Relaxed point defects in Ba4PdO6 (R-3c)

Each is one defect in a periodic cell, named by the atoms that it adds and removes. Nearby atoms may have rearranged, and its site needn't be the most stable one. Unless it was free, the lattice is the bulk crystal's, which may come from another functional.

One O vacancy (Ba24O35Pd6, charge +2), relaxed in r2SCAN:
65
Lattice="5.1124 8.855 0 10.2248 0 0 0 0 -12.706" pbc="T T T"
Pd 10.218 0.024 -12.691
O 9.221 4.548 -11.825
O 11.934 5.718 -11.758
O 9.547 7.457 -11.757
Ba 5.084 2.931 -11.66
Ba 11.581 2.974 -11.673
Ba 6.986 6.242 -11.667
Ba 12.084 8.547 -11.644
O 1.673 0.198 -11.461
O 9.199 1.416 -11.521
O 4.441 7.346 -11.432
Pd 10.22 5.885 -10.583
O 6.134 1.533 -9.666
Ba 8.267 3.327 -9.703
O 5.83 4.476 -9.677
Ba 10.166 0.094 -9.561
O 3.45 2.771 -9.625
Ba 3.243 5.604 -9.536
Ba 8.846 8.838 -9.539
O 10.869 4.25 -9.365
O 8.504 6.066 -9.42
O 11.218 7.247 -9.362
Pd 5.169 2.917 -8.471
O 14.337 7.506 -7.568
O 6.767 8.694 -7.558
Ba 6.481 5.87 -7.473
Ba 6.856 0.201 -7.404
Ba 2.03 2.71 -7.392
Ba 10.169 5.854 -7.42
O 4.433 1.384 -7.257
O 6.957 3.032 -7.307
O 4.167 4.318 -7.27
Pd 5.146 8.748 -6.3
O 10.898 7.462 -5.458
O 11.22 4.501 -5.439
O 8.492 5.726 -5.41
O 0.915 1.387 -5.268
Ba 5.19 2.96 -5.286
Ba 13.423 6.172 -5.296
Ba 8.376 8.557 -5.289
O 8.557 0.194 -5.244
Ba 8.86 3.021 -5.187
O 5.813 7.269 -5.173
Pd 10.216 5.91 -4.241
O 4.108 1.586 -3.336
O 6.844 2.775 -3.298
O 4.436 4.531 -3.32
Ba 1.91 3.287 -3.158
Ba 11.563 8.854 -3.159
Ba 10.198 0.042 -3.14
Ba 6.989 5.619 -3.115
O 11.93 6.095 -3.069
O 9.227 7.297 -3.055
O 9.528 4.362 -3.036
Pd 5.117 2.96 -2.121
O 10.915 1.565 -1.191
O 6.103 7.506 -1.191
O 13.642 8.676 -1.182
Ba 3.234 0.32 -1.055
Ba 10.255 5.929 -1.063
Ba 8.332 2.668 -1.047
Ba 3.768 5.918 -1.038
O 5.793 1.388 -0.93
O 3.415 3.141 -0.942
O 6.108 4.335 -0.907

One O vacancy (Ba24O35Pd6, charge +1, atomic moments summing to 0.8 μB), loosely relaxed in r2SCAN:
65
Lattice="5.1124 8.855 0 10.2248 0 0 0 0 -12.706" pbc="T T T"
Pd 10.219 0.023 -12.695
O 9.214 4.544 -11.83
O 11.931 5.713 -11.764
O 9.542 7.457 -11.764
Ba 5.082 2.935 -11.655
Ba 11.577 2.965 -11.672
Ba 6.979 6.235 -11.675
Ba 12.091 8.543 -11.646
O 1.676 0.197 -11.46
O 9.195 1.423 -11.528
O 4.441 7.345 -11.429
Pd 10.215 5.885 -10.589
O 6.141 1.542 -9.664
Ba 8.255 3.337 -9.697
O 5.826 4.491 -9.67
O 3.45 2.776 -9.617
Ba 10.145 0.124 -9.533
Ba 3.243 5.618 -9.526
Ba 8.85 8.844 -9.523
O 10.861 4.252 -9.37
O 8.503 6.069 -9.42
O 11.213 7.249 -9.377
Pd 5.173 2.928 -8.463
O 14.303 7.506 -7.613
O 6.781 8.71 -7.603
Ba 6.89 0.201 -7.395
Ba 2.017 2.676 -7.376
Ba 6.448 5.921 -7.425
Ba 10.186 5.873 -7.424
O 4.445 1.391 -7.251
O 6.951 3.051 -7.296
O 4.16 4.315 -7.263
Pd 5.109 8.825 -6.353
O 11.24 4.522 -5.454
O 10.891 7.47 -5.463
O 8.519 5.704 -5.42
Ba 5.19 2.967 -5.281
Ba 13.463 6.216 -5.305
Ba 8.316 8.542 -5.296
O 8.506 0.227 -5.222
O 0.959 1.406 -5.227
Ba 8.897 2.984 -5.191
O 5.833 7.148 -5.048
Pd 10.231 5.911 -4.252
O 4.116 1.574 -3.335
O 6.839 2.772 -3.295
O 4.424 4.509 -3.304
Ba 10.196 0.031 -3.193
Ba 1.906 3.261 -3.191
Ba 11.577 8.85 -3.175
Ba 6.996 5.607 -3.128
O 11.943 6.097 -3.069
O 9.228 7.294 -3.059
O 9.553 4.351 -3.045
Pd 5.113 2.949 -2.115
O 10.916 1.559 -1.197
O 6.104 7.503 -1.187
O 13.644 8.673 -1.183
Ba 3.228 0.314 -1.064
Ba 8.336 2.659 -1.062
Ba 10.251 5.929 -1.07
Ba 3.772 5.918 -1.04
O 5.796 1.378 -0.918
O 3.407 3.129 -0.938
O 6.101 4.329 -0.899

One Ba vacancy (Ba23O36Pd6, charge -2), relaxed in r2SCAN:
65
Lattice="5.1124 8.855 0 10.2248 0 0 0 0 -12.706" pbc="T T T"
Pd 0.002 0.002 -12.682
O 9.206 4.52 -11.757
O 11.933 5.71 -11.761
O 9.543 7.48 -11.764
Ba 5.113 2.961 -11.661
Ba 11.533 2.85 -11.555
Ba 6.936 6.298 -11.558
O 4.422 7.286 -11.551
Ba 12.214 8.56 -11.555
O 1.706 0.185 -11.547
O 9.213 1.384 -11.549
Pd 10.227 5.905 -10.57
O 6.116 1.581 -9.696
O 3.422 2.775 -9.694
O 5.804 4.511 -9.693
Ba 3.608 0.008 -9.532
Ba 8.426 3.124 -9.532
Ba 13.532 5.738 -9.533
O 10.917 4.352 -9.369
O 8.535 6.086 -9.372
O 11.229 7.282 -9.373
Pd 5.115 2.954 -8.496
Ba 7.107 0.296 -7.51
O 9.537 1.569 -7.52
Ba 1.819 2.56 -7.512
Ba 6.42 5.998 -7.508
O 14.328 7.471 -7.517
O 6.822 8.669 -7.516
Ba 10.225 5.912 -7.405
O 4.43 1.378 -7.307
O 6.823 3.145 -7.307
O 4.092 4.333 -7.302
Pd 0.004 0.001 -6.385
O 11.229 4.528 -5.419
O 8.531 5.728 -5.417
O 10.92 7.463 -5.415
Ba 5.117 2.947 -5.346
Ba 8.875 2.952 -5.308
Ba 13.467 6.211 -5.308
Ba 8.339 8.559 -5.309
O 8.508 0.193 -5.151
O 1.027 1.396 -5.15
O 5.808 7.274 -5.145
Pd 10.227 5.904 -4.222
O 4.107 1.569 -3.337
O 6.815 2.769 -3.338
O 4.422 4.515 -3.341
Ba 10.224 0.01 -3.18
Ba 1.881 3.247 -3.18
Ba 6.989 5.607 -3.18
Ba 11.59 8.85 -3.179
O 9.535 4.339 -3.023
O 11.928 6.084 -3.02
O 9.219 7.285 -3.019
Pd 5.114 2.953 -2.138
O 10.922 1.587 -1.209
O 6.138 7.465 -1.215
O 13.619 8.667 -1.213
Ba 8.348 2.649 -1.053
Ba 3.76 5.917 -1.052
Ba 3.231 0.301 -1.049
Ba 10.226 5.898 -1.014
O 5.806 1.397 -0.94
O 3.419 3.132 -0.944
O 6.116 4.334 -0.945

One Pd vacancy (Ba24O36Pd5, charge -4), loosely relaxed in r2SCAN:
65
Lattice="5.1124 8.855 0 10.2248 0 0 0 0 -12.706" pbc="T T T"
Ba 11.486 2.891 -11.756
O 9.175 4.575 -11.839
O 11.898 5.658 -11.84
Ba 7 6.306 -11.761
O 9.601 7.473 -11.845
Ba 12.189 8.508 -11.759
Ba 5.118 2.957 -11.542
O 2.085 0.466 -11.237
O 8.771 1.57 -11.233
O 4.484 6.793 -11.238
Pd 10.225 5.903 -10.655
Ba 15.327 8.848 -9.847
Ba 3.811 0.015 -9.461
O 6.051 1.586 -9.519
O 3.46 2.822 -9.519
Ba 8.316 3.293 -9.459
O 10.874 4.302 -9.457
O 5.827 4.446 -9.515
Ba 13.431 5.557 -9.451
O 8.512 6.143 -9.456
O 11.283 7.272 -9.457
Pd 5.113 2.95 -8.325
O 9.558 1.537 -7.587
O 14.342 7.506 -7.582
O 6.778 8.667 -7.586
Ba 10.224 5.903 -7.507
Ba 7.05 0.299 -7.429
Ba 1.844 2.61 -7.433
Ba 6.443 5.946 -7.427
O 4.374 1.388 -7.127
O 6.835 3.092 -7.127
O 4.128 4.368 -7.122
Pd 0.001 0.002 -6.354
O 11.21 4.485 -5.585
O 8.503 5.763 -5.585
O 10.964 7.466 -5.584
Ba 8.891 2.908 -5.283
Ba 13.495 6.248 -5.278
Ba 8.287 8.556 -5.28
Ba 5.121 2.95 -5.204
O 8.56 0.19 -5.124
O 0.998 1.352 -5.126
O 5.781 7.32 -5.125
Pd 10.224 5.904 -4.385
O 4.055 1.584 -3.252
O 6.826 2.713 -3.251
Ba 12.126 3.297 -3.251
O 4.46 4.549 -3.254
Ba 7.016 5.565 -3.255
Ba 11.53 8.839 -3.25
O 9.508 4.409 -3.195
O 11.878 6.031 -3.193
O 9.288 7.268 -3.19
Ba 0.007 0 -2.862
Pd 5.114 2.951 -2.052
O 10.852 2.059 -1.473
O 6.57 7.285 -1.474
O 13.251 8.388 -1.471
Ba 10.226 5.896 -1.166
Ba 3.848 5.966 -0.958
Ba 3.153 0.345 -0.949
O 5.739 1.381 -0.865
Ba 8.339 2.552 -0.944
O 3.441 3.195 -0.868
O 6.162 4.283 -0.87

One interstitial O atom (Ba24O37Pd6, charge -2), loosely relaxed in r2SCAN:
67
Lattice="5.1124 8.855 0 10.2248 0 0 0 0 -12.706" pbc="T T T"
Pd 5.105 8.694 -12.686
Ba 11.562 2.943 -11.664
O 9.126 4.604 -11.653
O 11.878 5.844 -11.665
O 9.508 7.527 -11.671
Ba 12.107 8.554 -11.653
Ba 5.205 2.928 -11.624
Ba 6.983 6.181 -11.603
O 1.689 0.061 -11.483
O 9.198 1.324 -11.532
O 4.372 7.156 -11.415
Pd 10.19 5.962 -10.518
O 6.133 1.597 -9.605
O 3.446 2.791 -9.64
O 5.805 4.522 -9.626
Ba 3.74 0.038 -9.498
Ba 10.195 0.002 -9.544
Ba 8.357 3.283 -9.483
Ba 13.428 5.604 -9.51
O 10.896 4.367 -9.337
O 8.473 6.136 -9.306
O 11.231 7.358 -9.34
Pd 5.113 2.979 -8.43
O 9.534 1.593 -7.559
O 6.79 8.71 -7.564
O 14.298 7.499 -7.55
Ba 6.985 0.335 -7.39
Ba 1.864 2.685 -7.403
Ba 6.46 5.93 -7.398
Ba 10.219 5.966 -7.406
O 4.405 1.425 -7.233
O 6.815 3.174 -7.218
O 4.09 4.352 -7.23
Pd 10.208 0.026 -6.357
O 11.209 4.572 -5.473
O 8.477 5.815 -5.504
O 10.926 7.576 -5.492
Ba 8.87 2.999 -5.295
Ba 13.432 6.231 -5.306
Ba 8.332 8.609 -5.312
O 8.529 0.213 -5.155
O 0.98 1.387 -5.154
Ba 5.105 2.975 -5.243
O 5.777 7.307 -5.178
Pd 10.179 5.992 -4.304
O 4.177 1.541 -3.289
O 6.898 2.754 -3.335
O 4.463 4.517 -3.253
Ba 6.489 0.012 -3.172
Ba 12.113 3.314 -3.156
O 9.386 4.499 -3.211
Ba 6.98 5.601 -3.156
Ba 5.101 8.789 -3.162
O 11.892 6.18 -3.125
O 9.16 7.354 -3.136
Pd 5.208 2.901 -2.084
O 6.092 7.334 -1.173
O 13.643 8.513 -1.193
O 0.744 1.279 -1.136
Ba 8.608 2.733 -1.079
O 11.065 3.862 -1.095
Ba 10.18 6.022 -1.061
Ba 3.241 0.281 -1.043
Ba 3.635 5.764 -0.999
O 5.867 1.334 -0.905
O 3.569 3.002 -0.892
O 6.219 4.269 -0.892

One interstitial O atom (Ba24O37Pd6, charge -1, atomic moments summing to 0.9 μB), loosely relaxed in r2SCAN:
67
Lattice="5.1124 8.855 0 10.2248 0 0 0 0 -12.706" pbc="T T T"
Pd 5.12 8.773 -12.67
O 11.892 5.757 -11.725
O 9.531 7.487 -11.748
Ba 12.1 8.537 -11.656
Ba 5.144 2.967 -11.627
O 9.139 4.584 -11.644
Ba 6.996 6.199 -11.612
O 1.701 0.107 -11.464
O 9.22 1.343 -11.502
Ba 11.574 2.925 -11.546
O 4.389 7.237 -11.468
Pd 10.205 5.947 -10.537
O 6.125 1.608 -9.633
O 3.435 2.803 -9.63
O 5.802 4.543 -9.634
Ba 3.759 0.037 -9.508
Ba 8.35 3.28 -9.482
Ba 13.439 5.618 -9.512
Ba 15.317 8.844 -9.515
O 11.255 7.352 -9.376
O 10.905 4.382 -9.329
O 8.501 6.154 -9.332
Pd 5.115 2.986 -8.439
O 9.542 1.587 -7.555
O 14.314 7.495 -7.53
O 6.807 8.707 -7.546
Ba 6.994 0.341 -7.391
Ba 1.869 2.685 -7.393
Ba 6.47 5.933 -7.39
Ba 10.238 5.995 -7.405
O 4.414 1.422 -7.254
O 6.817 3.176 -7.234
O 4.096 4.359 -7.24
Pd 10.221 0.028 -6.347
O 11.217 4.583 -5.47
O 8.502 5.83 -5.482
O 10.944 7.58 -5.458
Ba 5.116 2.965 -5.262
Ba 8.868 2.998 -5.299
Ba 13.441 6.233 -5.298
Ba 8.345 8.6 -5.298
O 5.789 7.315 -5.156
O 8.538 0.214 -5.149
O 0.998 1.398 -5.149
Pd 10.199 5.985 -4.281
O 4.15 1.552 -3.293
O 6.864 2.757 -3.331
O 4.459 4.529 -3.281
Ba 1.921 3.287 -3.225
O 9.414 4.48 -3.21
Ba 6.996 5.609 -3.168
Ba 5.109 8.835 -3.174
Ba 11.588 8.854 -3.164
O 11.903 6.128 -3.062
O 9.202 7.332 -3.062
Pd 5.163 2.929 -2.101
O 0.806 1.342 -1.157
O 6.1 7.402 -1.172
O 13.657 8.614 -1.182
O 10.816 3.486 -1.121
Ba 10.177 5.865 -1.052
Ba 3.276 0.276 -1.035
Ba 8.381 2.63 -1.044
Ba 3.721 5.843 -1.026
O 5.814 1.36 -0.896
O 3.509 3.076 -0.92
O 6.171 4.306 -0.905

One interstitial Ba atom (Ba25O36Pd6, charge +2), loosely relaxed in r2SCAN:
67
Lattice="5.1124 8.855 0 10.2248 0 0 0 0 -12.706" pbc="T T T"
O 9.46 7.325 -11.812
Ba 12.032 8.211 -11.769
Ba 3.962 4.226 -11.66
O 11.85 5.513 -11.707
O 8.997 1.254 -11.604
Ba 6.748 2.663 -11.633
O 9.048 4.378 -11.644
Ba 6.963 6.252 -11.644
O 4.3 7.126 -11.646
O 1.536 0.094 -11.492
Ba 11.219 2.761 -11.534
Pd 10.121 5.824 -10.538
O 3.376 2.748 -9.693
O 5.76 4.425 -9.715
Ba 3.705 0.043 -9.611
O 6.051 1.52 -9.57
Ba 15.139 8.732 -9.561
O 8.451 6.095 -9.364
O 11.122 7.28 -9.439
O 10.848 4.353 -9.25
Ba 8.42 3.365 -9.079
Ba 13.201 5.679 -9.109
Pd 5.036 2.91 -8.476
O 9.469 1.506 -7.565
O 6.688 8.624 -7.617
O 14.204 7.455 -7.498
Ba 1.829 2.59 -7.416
Ba 6.361 5.89 -7.404
Ba 6.895 0.316 -7.342
O 4.319 1.339 -7.3
Ba 10.107 6.037 -7.346
O 6.709 3.106 -7.216
O 4.042 4.298 -7.248
Pd 15.267 8.827 -6.364
O 11.168 4.538 -5.488
O 8.445 5.69 -5.421
O 10.849 7.47 -5.366
Ba 5.015 2.873 -5.298
Ba 8.819 2.929 -5.326
Ba 13.389 6.189 -5.266
Ba 8.269 8.511 -5.304
O 0.972 1.365 -5.227
O 5.741 7.251 -5.184
O 8.495 0.179 -5.106
Pd 10.157 5.871 -4.233
O 4.367 4.453 -3.374
O 4.04 1.497 -3.293
O 6.731 2.745 -3.349
Ba 5.21 8.849 -3.251
Ba 1.864 3.216 -3.249
Ba 6.949 5.546 -3.195
Ba 11.466 8.816 -3.175
O 9.499 4.267 -3.099
O 11.827 6.041 -3.028
O 9.154 7.194 -2.986
Pd 5.035 2.907 -2.116
Ba 8.461 2.496 -1.507
Ba 3.732 6.07 -1.497
O 13.605 8.661 -1.351
O 10.891 1.503 -1.164
O 6.086 7.449 -1.227
Ba 3.219 0.316 -0.984
O 3.319 3.077 -1.033
Ba 10.133 5.711 -1.034
O 5.731 1.398 -0.886
O 5.976 4.298 -0.875
Pd 15.243 8.766 -0.059

One interstitial Pd atom (Ba24O36Pd7, charge +2), relaxed in r2SCAN:
67
Lattice="5.1124 8.855 0 10.2248 0 0 0 0 -12.706" pbc="T T T"
Pd 10.219 0.008 -12.654
O 9.689 4.262 -11.961
O 12.035 5.501 -11.972
O 9.567 7.392 -11.791
Ba 4.999 3.032 -11.655
Ba 7.002 6.182 -11.722
O 4.416 7.238 -11.668
Ba 12.053 8.601 -11.718
O 9.123 1.23 -11.374
O 6.793 8.808 -11.422
Pd 10.35 5.822 -10.663
Ba 11.399 2.363 -10.638
O 6.096 1.578 -9.703
O 5.82 4.533 -9.652
O 3.449 2.724 -9.573
O 8.633 5.962 -9.571
Ba 8.258 3.232 -9.508
Ba 3.219 5.494 -9.53
O 11.269 7.249 -9.515
Ba 4.954 8.501 -9.456
Ba 8.913 8.776 -9.519
O 11.012 4.428 -9.272
Pd 5.134 2.939 -8.456
O 9.579 1.547 -7.675
O 6.773 8.644 -7.597
Ba 7 0.327 -7.39
Ba 10.188 6.01 -7.437
O 14.268 7.437 -7.411
O 4.445 1.375 -7.282
Ba 1.905 2.684 -7.282
O 6.847 3.127 -7.278
O 4.139 4.328 -7.256
Ba 6.429 5.887 -7.328
Pd 10.211 0.035 -6.348
O 11.186 4.598 -5.496
O 8.475 5.768 -5.482
O 10.9 7.545 -5.455
Ba 8.872 3.016 -5.37
Ba 5.143 2.93 -5.304
Ba 13.44 6.26 -5.254
Ba 8.318 8.597 -5.333
O 1.001 1.447 -5.199
O 8.538 0.28 -5.127
O 5.762 7.388 -5.086
Pd 10.171 5.974 -4.297
O 4.409 4.53 -3.369
O 4.059 1.64 -3.296
Ba 12.09 3.381 -3.304
Ba 6.439 0.06 -3.211
O 6.747 2.828 -3.236
Ba 6.95 5.674 -3.218
O 9.148 7.377 -3.154
Ba 10.274 0.198 -3.15
O 9.47 4.403 -3.113
O 11.856 6.167 -3.069
Pd 5.076 3.013 -2.137
Ba 3.752 5.998 -1.198
Ba 10.092 6.083 -1.198
O 6.149 7.593 -1.227
O 13.67 8.788 -1.199
Ba 3.188 0.427 -1.023
O 10.985 1.834 -1.031
Ba 8.333 2.673 -1.036
O 5.738 1.454 -0.907
O 6.097 4.385 -0.932
O 3.232 3.248 -0.835
Pd 11.543 3.723 -0.223

One interstitial Pd atom (Ba24O36Pd7, charge +1, atomic moments summing to 1 μB), loosely relaxed in r2SCAN:
67
Lattice="5.1124 8.855 0 10.2248 0 0 0 0 -12.706" pbc="T T T"
Pd 5.108 8.843 -12.671
O 9.531 4.354 -11.872
O 11.983 5.537 -11.913
O 9.547 7.415 -11.767
Ba 4.983 3.024 -11.669
Ba 7.01 6.17 -11.716
Ba 12.063 8.582 -11.699
O 4.411 7.218 -11.637
O 9.128 1.239 -11.398
O 6.793 8.838 -11.425
Ba 11.377 2.443 -10.712
Pd 10.3 5.85 -10.628
O 6.088 1.592 -9.707
O 5.795 4.532 -9.658
O 3.424 2.734 -9.574
Ba 8.249 3.259 -9.511
Ba 3.2 5.527 -9.534
O 8.571 6.014 -9.501
O 11.276 7.279 -9.469
Ba 4.963 8.535 -9.472
Ba 8.901 8.797 -9.512
O 10.972 4.435 -9.241
Pd 5.119 2.947 -8.457
O 9.569 1.543 -7.661
O 6.78 8.651 -7.594
Ba 6.998 0.332 -7.399
Ba 10.175 6.027 -7.422
O 14.28 7.435 -7.433
O 4.443 1.383 -7.273
Ba 1.894 2.684 -7.285
O 6.838 3.136 -7.282
O 4.128 4.332 -7.254
Ba 6.438 5.887 -7.343
Pd 10.214 0.024 -6.353
O 11.199 4.608 -5.497
O 8.481 5.766 -5.466
O 10.904 7.558 -5.45
Ba 5.158 2.939 -5.295
Ba 8.866 3.011 -5.34
Ba 13.444 6.258 -5.261
Ba 8.323 8.598 -5.326
O 0.996 1.433 -5.192
O 8.539 0.256 -5.148
O 5.777 7.368 -5.102
Pd 10.187 5.979 -4.285
O 4.43 4.541 -3.37
O 4.083 1.612 -3.321
O 6.858 2.798 -3.314
Ba 12.118 3.352 -3.336
Ba 6.457 0.067 -3.2
Ba 10.257 0.154 -3.155
Ba 6.97 5.644 -3.201
O 9.509 4.414 -3.101
O 11.874 6.167 -3.067
O 9.158 7.369 -3.137
Pd 5.112 2.991 -2.144
Ba 3.753 5.969 -1.16
Ba 10.104 6.091 -1.157
O 6.148 7.563 -1.229
O 13.662 8.756 -1.201
O 10.983 1.736 -1.071
Ba 3.197 0.403 -1.043
Ba 8.348 2.676 -1.029
O 3.307 3.204 -0.956
O 5.755 1.428 -0.896
O 6.116 4.369 -0.921
Pd 11.558 3.715 -0.332

O in place of one Ba atom (Ba23O37Pd6, charge -2), loosely relaxed in r2SCAN:
66
Lattice="5.1124 8.855 0 10.2248 0 0 0 0 -12.706" pbc="T T T"
O 9.187 4.557 -11.752
O 11.955 5.74 -11.72
O 4.482 7.363 -11.713
O 9.558 7.499 -11.727
O 1.755 0.258 -11.62
O 9.245 1.446 -11.601
Ba 5.083 2.944 -11.649
Ba 11.533 2.884 -11.561
Ba 6.936 6.321 -11.524
Ba 12.277 8.545 -11.446
Pd 10.211 5.916 -10.544
O 4.6 7.528 -10.274
O 6.103 1.554 -9.688
O 3.401 2.739 -9.662
O 5.78 4.461 -9.686
Ba 3.598 0.015 -9.514
Ba 8.41 3.122 -9.527
Ba 13.399 5.575 -9.371
O 8.507 6.087 -9.374
O 10.86 4.334 -9.344
O 11.185 7.272 -9.317
Pd 5.112 2.919 -8.476
Ba 6.344 6.043 -7.579
Ba 7.109 0.273 -7.487
O 9.516 1.564 -7.49
Ba 1.791 2.525 -7.483
O 6.808 8.676 -7.484
Ba 10.15 5.901 -7.371
O 14.292 7.446 -7.416
O 4.433 1.347 -7.274
O 6.825 3.135 -7.313
O 4.093 4.284 -7.249
Pd 10.212 0 -6.348
O 11.217 4.537 -5.409
O 8.53 5.74 -5.357
O 10.922 7.458 -5.403
Ba 5.147 2.935 -5.332
Ba 8.86 2.963 -5.295
Ba 13.465 6.192 -5.258
Ba 8.343 8.559 -5.296
O 8.495 0.207 -5.119
O 1.024 1.411 -5.138
O 5.813 7.274 -5.128
Pd 10.233 5.914 -4.196
O 4.116 1.582 -3.329
O 6.824 2.789 -3.318
O 4.431 4.527 -3.339
Ba 6.491 0.006 -3.162
Ba 10.225 0.017 -3.195
Ba 1.879 3.249 -3.192
Ba 6.996 5.631 -3.167
O 9.542 4.357 -2.995
O 11.943 6.094 -2.989
O 9.239 7.297 -2.994
Pd 5.117 2.97 -2.128
O 10.94 1.66 -1.266
O 6.16 7.505 -1.24
O 13.636 8.707 -1.218
Ba 3.271 0.307 -1.066
Ba 3.755 5.897 -1.126
Ba 8.331 2.691 -1.048
O 3.417 3.167 -0.951
Ba 10.245 5.924 -0.984
O 5.813 1.421 -0.937
O 6.089 4.36 -0.92
Pd 10.277 0.106 -0.059

O in place of one Ba atom (Ba23O37Pd6, charge -4), loosely relaxed in r2SCAN:
66
Lattice="5.1124 8.855 0 10.2248 0 0 0 0 -12.706" pbc="T T T"
Pd 0.107 0.161 -12.678
O 9.251 4.586 -11.83
O 9.614 7.484 -11.779
Ba 5.036 2.903 -11.693
O 12.009 5.74 -11.66
O 1.858 0.294 -11.584
Ba 6.996 6.289 -11.59
O 4.549 7.426 -11.596
O 9.3 1.493 -11.497
Ba 11.559 2.93 -11.548
Ba 12.277 8.547 -11.451
Pd 10.221 5.915 -10.556
O 4.726 7.518 -10.157
O 6.015 1.472 -9.765
O 5.773 4.384 -9.759
O 3.317 2.745 -9.709
Ba 8.398 3.107 -9.512
O 8.485 6.086 -9.454
Ba 8.668 8.849 -9.533
O 10.82 4.351 -9.308
Ba 13.367 5.61 -9.313
O 11.142 7.238 -9.27
Pd 5.056 2.851 -8.543
Ba 6.242 6.044 -7.65
Ba 7.038 0.221 -7.484
O 9.493 1.58 -7.473
Ba 1.767 2.546 -7.455
O 6.761 2.924 -7.469
O 6.772 8.686 -7.444
O 4.359 1.347 -7.277
O 4.08 4.227 -7.301
Ba 9.939 5.861 -7.279
O 14.224 7.461 -7.334
Pd 10.175 0.016 -6.302
O 7.84 5.272 -5.826
O 11.244 4.537 -5.452
O 10.844 7.495 -5.472
Ba 5.262 3.014 -5.391
Ba 8.87 2.965 -5.253
Ba 8.303 8.588 -5.297
Ba 13.392 6.208 -5.153
O 8.445 0.234 -5.113
O 1.02 1.4 -5.064
O 5.758 7.336 -5.072
Pd 10.223 5.922 -4.217
O 4.126 1.619 -3.403
O 6.871 2.765 -3.308
O 4.495 4.506 -3.347
Ba 7.067 5.616 -3.321
Ba 6.475 0.007 -3.21
Ba 1.906 3.275 -3.206
Ba 15.222 8.854 -3.122
O 9.6 4.348 -2.957
O 9.192 7.303 -2.996
O 12.509 6.506 -2.672
Pd 5.158 2.958 -2.16
O 10.981 1.675 -1.246
O 6.184 7.563 -1.191
Ba 3.28 0.307 -1.103
Ba 10.447 5.975 -1.096
O 5.823 1.384 -0.95
Ba 8.382 2.728 -1.034
O 3.434 3.161 -1.004
Ba 3.922 5.892 -0.987
O 13.699 8.826 -1.027
O 6.175 4.307 -0.942

O in place of one Ba atom (Ba23O37Pd6, charge -3, atomic moments summing to 1 μB), loosely relaxed in r2SCAN:
66
Lattice="5.1124 8.855 0 10.2248 0 0 0 0 -12.706" pbc="T T T"
O 9.207 4.561 -11.77
Ba 5.083 2.941 -11.659
O 11.974 5.746 -11.707
O 4.499 7.392 -11.675
O 9.573 7.496 -11.747
O 1.785 0.274 -11.605
O 9.26 1.464 -11.568
Ba 11.549 2.907 -11.554
Ba 6.953 6.316 -11.533
Ba 12.268 8.556 -11.456
Pd 10.219 5.918 -10.553
O 4.672 7.519 -10.238
O 6.078 1.532 -9.711
O 3.38 2.744 -9.682
O 5.784 4.437 -9.693
Ba 3.574 0.006 -9.524
Ba 8.407 3.118 -9.523
O 8.509 6.086 -9.396
O 10.856 4.341 -9.341
Ba 13.407 5.598 -9.339
O 11.182 7.273 -9.322
Pd 5.094 2.895 -8.493
Ba 6.332 6.019 -7.551
Ba 7.086 0.262 -7.483
O 9.503 1.571 -7.49
Ba 1.779 2.532 -7.471
O 6.781 8.672 -7.475
O 6.797 3.062 -7.35
O 14.258 7.447 -7.38
O 4.399 1.333 -7.287
O 4.088 4.256 -7.252
Ba 10.13 5.899 -7.349
Pd 10.19 0.008 -6.332
O 8.226 5.628 -5.63
O 11.24 4.523 -5.436
O 10.899 7.489 -5.43
Ba 5.158 2.913 -5.341
Ba 8.855 2.991 -5.304
Ba 8.317 8.529 -5.308
Ba 13.434 6.195 -5.218
O 8.475 0.228 -5.107
O 1.025 1.411 -5.126
O 5.762 7.305 -5.095
Pd 10.219 5.913 -4.214
O 4.115 1.586 -3.334
O 6.838 2.765 -3.321
O 4.469 4.505 -3.348
Ba 10.204 0.045 -3.175
Ba 12.117 3.288 -3.185
Ba 7.019 5.626 -3.22
Ba 11.599 8.834 -3.165
O 9.546 4.335 -2.99
O 9.195 7.299 -2.994
O 12.17 6.194 -2.811
Pd 5.139 2.958 -2.136
O 10.959 1.679 -1.249
O 6.173 7.534 -1.23
O 13.66 8.749 -1.164
Ba 3.273 0.313 -1.08
Ba 3.827 5.904 -1.089
Ba 8.345 2.702 -1.046
O 3.435 3.167 -0.96
Ba 10.282 5.929 -1.026
O 5.82 1.403 -0.93
O 6.136 4.339 -0.933
Pd 10.294 0.128 -0.031
